Relaxed surfaces of YMg3Rh (P21/m)

Miller indices refer to the conventional cell with roughly a = 5.4 Å, b = 5.8 Å, c = 7.3 Å, beta = 107.0°. A slab's termination, or an adsorbate's site, needn't be the most stable one. Unless it was free, the lattice is the bulk crystal's, which may come from another functional.

A (001) slab (12 Mg, 4 Rh and 4 Y atoms), relaxed in r2SCAN:
20
Lattice="5.3313 0 0 0 5.8621 0 0 0 27.7575" pbc="T T F"
Mg 0.334 4.397 7.83
Mg 3.027 0.002 8.344
Mg 3.027 2.929 8.344
Y 0.454 1.466 9.762
Rh 1.553 4.397 10.12
Rh 3.156 1.466 10.583
Y 4.285 4.397 11.093
Mg 1.692 2.934 12.422
Mg 1.692 5.86 12.422
Mg 4.344 1.466 13.135
Mg 5.036 4.397 14.623
Mg 2.357 0.003 15.335
Mg 2.357 2.928 15.335
Y 5.096 1.466 16.664
Rh 0.893 4.397 17.174
Rh 2.496 1.466 17.638
Y 3.595 4.397 17.995
Mg 1.022 2.933 19.414
Mg 1.022 5.86 19.414
Mg 3.715 1.466 19.927
